Relaxed structures: amorphous SiO2/HfO2 with an oxide layer of 75% Ac and 25% Zr

Each slab has the added oxide between SiO2 below and HfO2 above. Learned potentials melted, quenched and relaxed it. DFT then relaxed only its middle, for up to 12 steps.

A slab (Ac6Hf24O109Si24Zr2), relaxed in r2SCAN:
165
Lattice="10.5 0 0 0 10.5 0 0 0 29" pbc="T T F"
O 7.656 1.917 5.124
O 2.867 2.865 5.089
O 5.545 3.432 5.055
O 0.218 3.483 5.05
O 0.972 0.906 5.187
O 0.403 8.743 5.244
O 8.999 10.304 5.243
O 10.279 6.094 5.361
O 8.203 4.44 5.46
Si 1.363 2.436 5.577
Si 7.058 3.302 5.672
Si 9.795 4.607 5.811
O 2.228 7.192 5.773
Si 0.024 10.211 5.765
Si 4.264 2.882 5.935
Si 7.805 0.562 5.989
Si 0.621 7.326 5.984
O 6.435 10.212 5.984
O 4.045 9.175 6.234
O 4.459 1.349 6.463
Si 3.308 7.849 6.782
Si 5.028 10.358 6.767
O 4.31 6.599 7.072
O 1.403 2.57 7.199
O 6.815 3.069 7.243
O 4.238 3.925 7.192
O 10.083 4.404 7.422
O 0.079 10.281 7.403
O 8.265 0.832 7.534
O 2.075 5.135 7.604
O 0.199 7.421 7.568
Si 3.682 5.298 7.826
Si 1.043 3.939 7.999
O 2.537 8.238 8.171
O 5.268 10.115 8.346
Si 9.358 0.05 8.455
Si 7.067 3.353 8.787
Si 9.892 7.681 8.937
O 9.019 9.073 8.991
O 6.766 4.889 9.249
O 8.809 6.525 9.196
O 8.541 3.139 9.393
O 3.914 5.161 9.394
O 6.203 2.117 9.474
O 0.681 3.5 9.535
Si 5.569 0.581 9.648
O 9.914 1.001 9.618
Si 2.213 8.194 9.789
O 0.633 7.754 10.01
Si 9.883 2.549 10.06
Si 7.479 6.155 10.101
O 4.227 0.934 10.424
O 6.757 7.583 10.364
O 2.309 9.659 10.459
O 6.576 10.227 10.558
O 3.103 7.163 10.686
Si 3.969 5.736 10.933
Si 2.902 0.47 11.249
O 1.931 1.729 11.242
O 8.15 5.482 11.417
Si 6.492 8.813 11.432
O 5.434 5.57 11.503
O 9.861 2.758 11.639
O 3.003 4.831 11.941
Ac 6.886 3.226 12.047
Zr 1.346 3.575 11.966
O 5.006 8.671 12.076
O 0.178 5.349 12.327
O 7.568 8.972 12.578
Si 9.134 5.586 12.746
O 3.343 0.038 12.753
Si 4.288 9.333 13.421
O 9.046 7.001 13.493
Ac 1.004 7.662 13.49
O 7.627 1.671 13.607
O 8.459 4.398 13.632
O 1.728 3.112 13.727
O 5.324 3.396 13.74
O 10.139 9.554 14.098
Hf 3.589 4.375 14.198
O 3.238 8.375 14.198
Hf 8.33 9.046 14.418
O 5.436 9.879 14.412
Ac 9.676 2.103 14.685
O 1.931 5.631 14.745
O 4.642 5.909 14.843
Ac 5.933 1.534 15.349
Ac 6.886 5.452 15.348
O 3.673 3.321 15.819
O 8.034 7.646 15.848
O 8.224 0.086 15.91
O 10.362 4.145 15.922
Si 0.903 5.382 16.014
O 0.259 6.895 16.038
O 7.718 3.216 16.274
Ac 3.542 7.375 16.647
O 2.031 5.192 17.247
Hf 9.171 7.276 17.525
O 2.302 9.312 17.499
O 9.869 1.87 17.623
O 4.867 5.229 17.567
O 10.249 9.035 17.593
O 4.96 9.344 17.562
O 2.252 1.866 17.677
O 4.853 1.924 17.717
Hf 3.478 3.622 17.793
Zr 8.945 3.796 17.822
O 7.611 5.78 17.805
Hf 8.902 0.002 17.854
O 10.08 5.48 17.987
Hf 3.443 0.266 18.159
O 7.873 8.637 18.424
O 7.238 0.534 18.825
O 7.333 3.58 19.113
Hf 6.086 5.373 19.111
O 2.2 7.194 19.109
Hf 6.107 9.098 19.149
Hf 0.87 1.954 19.21
Hf 1.067 8.921 19.179
Hf 6.077 2.049 19.309
Hf 1.092 5.549 19.275
O 2.103 3.75 19.364
O 10.075 0.214 19.644
O 5.343 7.236 19.56
O 2.124 0.212 19.652
O 10.064 3.575 19.675
O 4.799 3.738 19.669
O 10.158 7.313 19.662
O 4.842 0.248 19.752
O 0.787 1.978 21.34
O 6.037 1.977 21.338
O 0.789 5.478 21.341
O 6.039 5.479 21.34
O 0.788 8.977 21.34
O 6.039 8.977 21.341
O 3.51 1.976 21.534
O 8.76 1.975 21.534
O 3.51 5.474 21.535
O 8.761 5.474 21.535
O 3.511 8.973 21.535
O 8.76 8.974 21.535
Hf 4.623 0.224 21.823
Hf 9.874 0.225 21.822
Hf 4.624 3.724 21.823
Hf 9.875 3.724 21.823
Hf 4.625 7.224 21.825
Hf 9.874 7.225 21.824
Hf 2.038 1.973 22.924
Hf 7.287 1.973 22.924
Hf 2.038 5.473 22.926
Hf 7.289 5.473 22.925
Hf 2.039 8.971 22.925
Hf 7.288 8.972 22.924
O 0.742 0.227 23.297
O 3.184 0.223 23.346
O 5.992 0.228 23.296
O 8.434 0.223 23.346
O 0.742 3.727 23.298
O 3.184 3.723 23.349
O 5.993 3.727 23.295
O 8.434 3.723 23.348
O 0.742 7.228 23.3
O 3.183 7.221 23.348
O 5.991 7.227 23.299
O 8.433 7.222 23.347

A slab (Ac6Hf24O109Si24Zr2), relaxed in r2SCAN:
165
Lattice="10.5 0 0 0 10.5 0 0 0 29" pbc="T T F"
O 1.528 5.65 5.064
O 10.086 7.745 5.163
O 4.692 8.739 5.205
O 2.846 0.21 5.313
O 0.362 1.265 5.339
O 2.357 2.89 5.266
O 7.409 8.107 5.252
O 3.949 4.829 5.689
Si 0.961 7.053 5.746
O 2.122 8.178 5.684
O 8.904 10.155 5.733
Si 1.901 1.433 5.827
Si 2.369 4.428 5.819
Si 8.849 8.543 5.885
Si 3.306 9.261 5.911
O 8.444 2.309 5.965
O 6.804 4.389 5.978
Si 5.981 8.136 6.015
Si 9.491 1.085 6.185
Si 5.364 5.053 6.459
O 5.612 6.641 6.499
Si 8.04 3.655 6.788
O 9.398 4.539 7.04
O 1.598 4.3 7.275
O 0.579 6.617 7.263
O 6.166 9.104 7.323
O 1.927 1.31 7.46
O 8.875 8.168 7.459
O 3.611 9.394 7.511
O 9.86 1.13 7.772
Si 0.256 5.11 7.778
O 5.057 4.369 7.89
O 7.438 3.297 8.265
Si 4.966 9.235 8.402
Si 0.757 1.27 8.577
O 5.022 0.227 9.004
Si 6.081 3.721 9.088
Si 8.833 7.949 9.115
O 0.538 5.281 9.333
O 1.283 0.037 9.446
O 0.632 2.651 9.353
O 4.968 8.16 9.581
O 7.512 8.642 9.75
O 8.785 6.451 9.807
O 10.095 8.692 9.767
O 5.713 2.411 9.958
O 5.973 4.997 10.127
Ac 2.725 5.567 10.096
Si 1.007 9.223 10.297
Si 5.146 0.92 10.447
O 2.077 8.036 10.47
Si 6.186 8.536 10.663
Si 0.349 3.116 10.885
O 9.577 4.105 11.047
Si 9.123 5.645 11.227
O 5.97 10.067 11.238
O 1.697 3.774 11.447
O 4.013 1.168 11.508
O 10.4 1.703 11.558
O 6.002 7.261 11.623
Si 6.202 5.623 11.658
O 1.094 9.791 11.869
O 7.739 5.428 12.041
O 2.733 6.181 12.334
O 9.995 6.519 12.316
Si 0.192 0.516 12.596
O 5.272 4.878 12.706
Zr 2.172 7.998 12.742
O 9.348 10.117 12.751
Ac 4.8 0.38 13.704
O 7.316 1.038 13.68
O 7.163 8.859 13.753
Si 8.16 10.162 13.83
O 0.939 1.119 13.858
Ac 2.345 4.206 13.877
O 3.499 8.747 13.874
Si 10.1 6.562 14.012
O 0.857 7.598 14.185
O 4.558 2.944 14.476
O 0.007 5.129 14.596
Hf 5.953 4.491 14.685
O 6.303 6.468 14.861
O 8.818 7.173 14.855
O 7.636 3.598 15.03
Si 7.254 7.75 15.017
O 8.768 10.344 15.315
O 3.186 0.727 15.591
Hf 7.863 1.682 15.669
O 2.96 5.639 15.668
O 5.895 0.952 15.939
Hf 1.194 1.142 15.931
O 9.792 2.223 16.069
O 2.283 3.072 16.218
O 0.934 9.704 16.191
O 6.879 8.63 16.322
Ac 2.672 8.09 16.378
Hf 4.279 2.213 16.482
O 5.549 4.019 16.613
Ac 9.588 4.556 17.003
Hf 2.555 4.749 17.483
O 1.101 6.226 17.575
O 7.645 1.015 17.751
Hf 6.059 9.909 17.772
Ac 9.598 9.871 17.798
O 4.527 0.867 18.01
O 0.857 1.125 17.964
O 7.526 5.717 18.053
O 4.094 6.053 18.095
O 4.587 8.653 18.164
O 3.883 3.39 18.364
Hf 5.746 4.862 18.464
O 1.096 3.89 18.64
O 9.678 7.809 18.787
O 9.164 3.12 18.979
O 7.296 8.905 18.998
O 2.149 8.24 19.162
Hf 0.773 6.787 19.537
Zr 7.769 1.934 19.637
Hf 0.621 2.184 19.563
O 6.145 3.277 19.597
Hf 7.905 7.081 19.562
Hf 3.931 7.398 19.627
Hf 4.347 1.909 19.685
O 5.903 6.271 20.05
O 5.985 0.692 20.115
O 9.508 0.791 20.094
O 2.484 1.286 20.135
O 2.554 5.907 20.163
O 9.495 5.862 20.195
O 0.74 1.998 21.765
O 4.241 1.996 21.767
O 7.743 1.999 21.767
O 0.743 7.246 21.765
O 4.242 7.247 21.762
O 7.741 7.249 21.764
O 0.746 4.72 21.961
O 4.244 4.72 21.962
O 7.743 4.722 21.96
O 0.748 9.971 21.963
O 4.244 9.97 21.962
O 7.744 9.972 21.961
Hf 9.496 0.585 22.25
Hf 2.494 5.835 22.249
Hf 5.994 5.835 22.248
Hf 9.494 5.835 22.247
Hf 2.496 0.585 22.252
Hf 5.994 0.586 22.252
Hf 0.744 3.248 23.35
Hf 7.744 3.25 23.35
Hf 0.745 8.498 23.349
Hf 4.244 8.497 23.349
Hf 7.743 8.499 23.349
Hf 4.244 3.25 23.351
O 2.492 1.957 23.722
O 5.994 1.957 23.722
O 9.494 1.953 23.722
O 2.496 7.206 23.719
O 5.992 7.206 23.719
O 9.493 7.203 23.719
O 2.494 4.398 23.779
O 5.995 4.397 23.776
O 9.494 4.394 23.772
O 2.495 9.647 23.781
O 5.994 9.646 23.777
O 9.495 9.643 23.773

A slab (Ac6Hf24O109Si24Zr2), relaxed in r2SCAN:
165
Lattice="10.5 0 0 0 10.5 0 0 0 30" pbc="T T F"
O 2.196 9.582 5.312
O 3.457 1.497 5.451
O 4.907 9.695 5.47
O 2.229 6.995 5.597
O 3.56 4.339 5.694
O 10.252 8.343 5.827
Si 3.481 10.419 5.882
Si 1.383 8.343 6.031
O 7.583 8.795 6.082
Si 3.714 2.834 6.381
Si 2.72 5.62 6.361
Si 6.082 9.27 6.547
O 10.402 2.577 6.592
O 9.355 0.16 6.667
O 1.267 4.969 6.681
Si 9.071 9.065 6.738
O 5.261 2.635 6.901
O 6.335 0.138 7.362
Si 9.438 1.567 7.448
Si 0.986 3.529 7.355
O 5.471 8.047 7.411
O 2.467 2.821 7.478
O 3.37 10.364 7.522
O 7.912 2.169 7.601
O 3.667 6.087 7.607
O 1.453 8.596 7.637
Si 6.341 1.71 7.717
O 9.073 8.654 8.326
Si 4.519 7.212 8.419
Si 2.511 9.425 8.54
O 0.241 3.894 8.729
O 10.253 1.353 8.842
O 9.43 6.233 9.067
O 3.45 8.221 9.13
O 5.989 1.875 9.311
O 5.363 6.539 9.572
Si 9.185 7.819 9.747
O 1.762 10.204 9.719
Si 10.212 5 9.759
Si 0.201 0.285 10.007
O 7.617 7.919 10.201
O 9.789 9.511 10.425
O 1.025 5.621 10.542
Si 6.431 6.966 10.723
O 9.243 4.252 10.839
Si 6.257 1.67 10.913
O 6.947 5.541 11.209
O 6.96 0.309 11.316
O 0.41 1.261 11.262
O 9.728 7.282 11.338
O 4.712 1.692 11.587
O 7.065 2.953 11.558
Si 7.876 4.343 11.701
Si 0.613 6.563 11.807
O 5.744 7.876 11.831
Ac 3.689 8.833 12.034
O 1.615 7.699 12.319
Ac 8.262 9.404 12.733
Si 0.794 1.243 12.83
O 2.452 1.151 12.899
Si 4.054 1.41 13.028
O 0.47 5.516 13.066
O 0.346 2.774 13.303
O 8.191 4.694 13.277
O 0.023 0.038 13.544
O 2.596 4.143 13.619
O 4.653 0.052 13.692
Si 0.982 4.196 13.828
O 3.874 7.494 13.995
O 7.533 0.864 14.231
O 4.515 2.495 14.163
O 6.6 6.791 14.19
O 9.136 7.128 14.287
Si 8.025 5.97 14.413
O 4.893 5.051 14.633
Si 3.799 3.885 14.657
Si 5.057 6.712 14.724
Ac 1.048 7.858 15.006
Zr 5.956 0.558 15.326
Ac 8.773 2.684 15.254
O 0.598 4.327 15.385
O 7.958 5.024 15.735
O 6.574 9.233 15.726
O 0.578 1.802 15.938
O 3.345 3.715 16.182
O 4.945 7.003 16.329
O 2.162 9.785 16.307
O 6.518 2.169 16.541
O 9.984 8.996 16.518
Hf 1.546 3.192 16.948
O 1.524 6.62 17.007
Zr 0.293 0.121 17.156
O 5.103 0.178 17.347
Ac 5.871 4.796 17.321
O 9.061 1.348 17.366
Hf 6.107 8.393 17.442
O 2.246 1.544 17.794
O 7.173 6.781 17.764
Hf 3.193 10.344 17.899
Ac 9.472 7.263 18.396
Hf 6.295 1.599 18.608
O 0.401 3.614 18.619
Hf 2.551 6.963 18.595
O 4.199 8.446 18.633
O 1.348 8.883 18.634
O 7.645 9.141 18.595
O 4.843 2.869 18.821
O 7.67 3.372 18.797
O 3.638 5.329 18.872
Hf 9.399 2.154 19.159
O 0.138 0.579 19.324
O 1.141 6.293 19.783
O 5.651 0.155 19.937
O 2.865 0.096 19.984
O 7.918 1.08 19.962
O 5.973 5.39 20.012
O 9.212 5.565 20.206
Hf 4.369 4.089 20.364
Hf 1.038 9.659 20.45
Hf 0.628 4.545 20.502
Hf 7.628 9.686 20.48
Hf 7.584 4.465 20.559
Hf 4.347 9.3 20.589
O 9.553 8.782 20.756
O 2.445 3.569 20.938
O 9.585 3.133 21.001
O 2.565 8.278 21.021
O 6.117 8.373 21.044
O 6.059 3.074 21.107
O 0.79 9.632 22.641
O 4.287 9.631 22.641
O 7.789 9.632 22.643
O 0.79 4.384 22.659
O 4.289 4.383 22.661
O 7.792 4.385 22.66
O 4.294 1.858 22.85
O 0.79 7.106 22.842
O 4.291 7.106 22.844
O 7.791 7.106 22.843
O 0.791 1.861 22.85
O 7.793 1.86 22.851
Hf 2.543 2.975 23.146
Hf 6.042 2.975 23.146
Hf 9.542 2.976 23.146
Hf 2.541 8.223 23.126
Hf 6.041 8.223 23.126
Hf 9.541 8.222 23.126
Hf 0.792 0.386 24.229
Hf 4.292 0.384 24.229
Hf 7.793 0.386 24.23
Hf 0.791 5.642 24.239
Hf 4.291 5.643 24.24
Hf 7.79 5.643 24.24
O 2.539 4.35 24.614
O 6.041 4.351 24.614
O 9.54 4.35 24.615
O 2.542 9.598 24.594
O 6.04 9.597 24.593
O 9.544 9.595 24.594
O 2.542 1.536 24.665
O 6.044 1.535 24.668
O 9.542 1.535 24.668
O 2.54 6.792 24.659
O 6.041 6.793 24.661
O 9.54 6.792 24.661

A slab (Ac6Hf24O109Si24Zr2), relaxed in r2SCAN:
165
Lattice="10.5 0 0 0 10.5 0 0 0 30" pbc="T T F"
O 2.8 1.732 5.322
O 3.78 4.45 5.415
O 2.109 9.531 5.554
O 5.702 6.305 5.67
O 2.849 6.98 5.747
Si 3.501 2.99 6.104
Si 4.111 5.93 6.066
O 8.087 7.658 6.14
Si 2.239 0.499 6.252
Si 1.842 8.138 6.396
O 8.111 5.045 6.543
Si 7.133 6.383 6.542
O 0.204 7.961 6.452
O 4.866 2.257 6.594
O 0.777 1.049 6.679
O 9.102 10.183 6.657
Si 9.228 8.556 6.91
O 8.94 2.442 6.967
Si 9.775 1.052 7.266
O 2.535 3.349 7.369
O 3.264 0.193 7.534
Si 8.142 3.76 7.568
O 4.159 5.885 7.689
O 6.579 3.515 7.846
O 2.259 8.384 7.965
Si 5.511 2.351 8.068
O 6.653 6.576 8.084
O 4.837 8.443 8.098
Si 3.508 9.333 8.428
Si 5.133 6.892 8.533
O 8.918 8.432 8.5
O 6.283 1.079 8.714
O 9.939 0.973 8.886
Si 2.794 3.078 8.938
O 4.367 2.756 9.137
O 8.663 4.085 9.079
O 1.915 1.756 9.373
Si 8.298 8.216 9.936
O 6.958 9.158 9.858
Si 0.514 1.344 10.048
O 2.469 4.202 10.026
O 3.363 9.58 9.991
Si 6.641 0.243 10.092
O 8.146 6.622 10.106
O 5.067 6.728 10.135
Si 8.348 5.059 10.35
O 0.659 0.021 10.932
O 7.731 1.006 10.981
O 0.114 2.512 11.105
O 9.19 8.774 11.122
O 5.401 0.139 11.165
O 7.052 4.523 11.194
O 9.593 4.891 11.336
Si 4.086 9.745 11.402
Si 5.323 7.011 11.702
Si 10.324 9.567 11.931
O 4.304 8.246 12.085
Si 10.08 3.603 12.163
O 6.773 7.412 12.277
O 3.208 0.081 12.42
Ac 2.88 4.109 12.358
O 5.029 5.531 12.421
O 0.903 8.531 12.496
Si 6.414 4.536 12.685
Zr 7.862 1.333 12.966
O 8.919 2.962 13.101
O 9.523 10.487 13.069
O 6.155 3.04 13.207
O 0.667 4.194 13.167
Si 7.569 7.029 13.706
O 9.141 6.959 13.676
Si 3.029 0.712 13.903
O 2.615 2.255 13.89
O 7.112 5.393 13.891
O 2.38 6.105 14.071
Zr 2.03 8.179 14.093
O 1.826 10.287 14.497
O 7.399 0.864 14.836
O 7.01 8.008 14.837
O 4.312 0.593 14.863
Ac 10.393 5.546 15.103
O 3.763 8.022 15.229
O 4.318 4.212 15.448
O 0.646 8.017 15.414
Ac 10.18 10.297 15.584
Hf 3.576 6.017 15.784
O 0.391 2.793 15.947
Ac 6.485 3.029 15.918
Ac 5.556 9.389 15.997
Ac 2.753 2.523 16.492
O 8.665 4.013 16.451
O 1.966 5.379 16.804
O 5.173 6.458 17.009
O 1.44 0.525 17.131
Si 9.755 2.995 17.065
O 5.163 1.287 17.413
O 9.047 1.526 17.417
O 10.48 3.693 18.42
O 6.394 4.226 18.54
O 10.487 6.69 18.614
O 3.462 4.191 18.676
O 10.193 9.455 18.705
Hf 4.976 5.689 18.768
O 3.171 6.761 18.826
O 3.398 9.515 18.795
O 6.827 9.923 18.819
Hf 1.533 5.578 18.883
Hf 1.524 0.077 18.997
Hf 8.746 0.366 19.156
Hf 4.865 0.471 19.172
O 2.944 1.524 19.378
O 0.102 1.275 19.88
O 8.215 2.098 19.984
O 5.325 7.23 20.047
Hf 10.268 7.932 20.179
O 5.269 2.052 20.331
Hf 6.806 3.484 20.314
O 8.38 7.287 20.259
Hf 3.271 8.141 20.334
Hf 10.088 3.148 20.354
Hf 3.472 3.174 20.375
Hf 6.869 8.486 20.407
O 1.504 4.108 20.627
O 1.53 6.903 20.621
O 5.003 4.558 20.837
O 1.593 9.445 20.756
O 8.567 4.426 20.861
O 5.011 9.662 20.864
O 8.527 9.813 20.869
O 3.288 3.224 22.479
O 6.788 3.223 22.481
O 10.287 3.225 22.483
O 3.288 8.473 22.48
O 6.787 8.474 22.481
O 10.286 8.475 22.479
O 3.288 0.5 22.676
O 6.788 0.501 22.677
O 10.287 0.502 22.677
O 3.288 5.751 22.678
O 6.789 5.75 22.677
O 10.289 5.753 22.674
Hf 1.537 4.639 22.965
Hf 5.038 4.639 22.965
Hf 8.538 4.638 22.965
Hf 1.537 9.889 22.962
Hf 5.038 9.888 22.964
Hf 8.537 9.889 22.964
Hf 3.288 1.974 24.063
Hf 6.788 1.976 24.065
Hf 10.288 1.974 24.065
Hf 3.288 7.224 24.064
Hf 6.789 7.223 24.064
Hf 10.288 7.223 24.063
O 1.541 3.269 24.437
O 5.034 3.269 24.438
O 8.535 3.27 24.439
O 1.536 8.519 24.435
O 5.037 8.518 24.438
O 8.537 8.519 24.437
O 1.537 0.828 24.488
O 5.038 0.828 24.489
O 8.538 0.83 24.49
O 1.537 6.078 24.489
O 5.039 6.078 24.489
O 8.54 6.078 24.49

A slab (Ac6Hf24O109Si24Zr2), relaxed in r2SCAN:
165
Lattice="10.5 0 0 0 10.5 0 0 0 30" pbc="T T F"
O 2.996 5.014 5.154
O 5.246 6.572 5.495
O 5.366 3.873 5.555
Si 4.455 5.193 5.857
O 0.257 4.085 6.118
O 7.318 8.254 6.089
Si 1.819 4.564 6.221
O 7.016 1.911 6.293
O 10.146 8.079 6.443
Si 5.887 7.631 6.579
O 3.101 0.407 6.675
O 2.465 3.141 6.743
Si 5.922 2.995 6.815
O 4.772 8.794 6.832
O 1.563 6.036 6.885
Si 8.675 8.676 6.927
O 8.685 10.321 6.976
Si 8.118 1.306 7.327
Si 0.922 7.451 7.324
O 2.119 8.527 7.261
Si 3.167 1.871 7.423
O 9.255 2.443 7.439
Si 3.418 9.474 7.408
O 4.248 5.209 7.515
O 4.739 2.2 7.571
Si 10.026 3.853 7.572
O 6.521 4.073 7.906
O 9.201 5.213 7.972
O 6.17 6.789 7.953
Si 5.619 5.339 8.425
O 8.483 7.932 8.353
O 7.323 1.287 8.742
O 0.644 3.569 8.726
O 0.328 7.123 8.817
O 2.486 1.594 8.878
Si 9.276 6.598 8.871
O 3.622 9.763 9.011
Si 1.749 2.839 9.603
O 2.82 3.953 9.982
O 6.023 5.244 10.012
O 9.379 0.912 10.194
Si 7.968 1.756 10.183
O 8.081 3.39 10.198
O 1.281 10.05 10.241
O 8.666 6.013 10.269
Si 2.954 10.032 10.508
Si 7.501 4.863 10.659
Si 0.327 0.683 10.882
O 0.99 2.188 10.876
O 3.258 6.203 11.095
Si 2.878 4.673 11.437
O 3.432 8.73 11.399
O 3.249 0.772 11.473
O 7.198 1.351 11.568
O 7.459 4.976 12.247
Si 3.16 7.381 12.197
O 9.413 8.114 12.189
O 3.961 3.858 12.295
O 1.486 4.522 12.261
O 0.192 0.456 12.477
Ac 10.007 5.969 12.856
O 1.723 7.407 12.978
Si 7.375 1.506 13.194
Ac 2.277 2.133 13.251
Zr 9.492 9.59 13.327
O 8.692 2.486 13.446
O 4.068 6.895 13.516
Ac 5.618 4.549 13.825
O 7.746 0.056 13.88
O 6.182 2.105 14.063
Si 9.214 3.066 14.882
O 3.789 3.268 14.913
O 8.665 4.663 14.905
Hf 2.451 7.008 14.901
O 8.505 7.289 14.887
O 0.116 9.309 14.872
O 0.299 2.97 15.009
O 0.613 6.508 15.222
Si 8.11 5.97 15.766
O 2.668 8.615 15.915
O 3.282 0.94 16.024
O 6.527 5.786 15.985
O 8.535 2.353 16.179
Hf 10.013 8.027 16.223
Si 3.724 2.474 16.287
O 3.164 5.72 16.442
Ac 6.937 0.541 16.465
O 2.416 3.15 17.068
O 8.939 6.277 17.132
O 8.971 9.556 17.12
O 5.027 2.635 17.241
Hf 2.971 9.911 17.314
O 5.026 9.645 17.436
Si 2.424 4.726 17.482
Ac 10.464 2.579 17.824
O 0.93 5.022 17.943
Ac 5.205 6.351 17.974
O 0.543 7.945 18.002
O 1.266 0.291 18.272
O 3.391 4.672 18.833
O 3.349 8.405 18.909
O 9.068 0.924 18.99
O 6.292 0.971 18.986
Hf 9.991 6.197 18.983
Hf 10.073 9.651 18.967
O 3.697 0.896 19.144
O 9.108 4.385 19.077
O 8.943 7.936 19.246
O 6.167 4.521 19.266
Hf 5.107 2.707 19.371
O 6.069 7.875 19.516
Hf 5.08 9.738 19.531
O 1.349 2.716 20.135
O 1.082 6.222 20.362
Hf 2.212 0.89 20.476
O 1.135 9.594 20.518
Zr 7.757 1.016 20.567
Hf 7.776 4.261 20.567
Hf 2.348 4.497 20.635
Hf 2.367 7.914 20.592
Hf 7.648 8.136 20.698
O 6.465 2.63 20.844
O 3.756 2.887 20.98
O 8.589 6.174 20.991
O 9.002 9.735 21.01
O 6.497 9.863 20.959
O 8.957 2.692 21.132
O 3.57 6.226 21.081
O 3.676 9.685 21.104
O 2.499 0.983 22.722
O 7.75 0.983 22.711
O 2.501 4.462 22.72
O 7.751 4.46 22.712
O 2.513 7.972 22.717
O 7.764 7.972 22.707
O 5.028 0.973 22.916
O 10.28 0.974 22.917
O 5.029 4.467 22.916
O 10.281 4.467 22.918
O 5.039 7.971 22.904
O 10.291 7.97 22.908
Hf 3.912 2.721 23.207
Hf 9.164 2.72 23.201
Hf 3.924 6.22 23.198
Hf 9.177 6.218 23.194
Hf 3.924 9.721 23.2
Hf 9.176 9.72 23.192
Hf 1.254 0.971 24.308
Hf 6.507 0.972 24.3
Hf 1.256 4.467 24.307
Hf 6.507 4.467 24.3
Hf 1.262 7.969 24.301
Hf 6.514 7.97 24.292
O 0.106 2.72 24.73
O 2.55 2.722 24.689
O 5.359 2.721 24.729
O 7.801 2.721 24.68
O 0.117 6.223 24.725
O 2.558 6.219 24.671
O 5.369 6.225 24.721
O 7.809 6.219 24.663
O 0.116 9.717 24.724
O 2.558 9.722 24.672
O 5.37 9.718 24.722
O 7.809 9.723 24.661
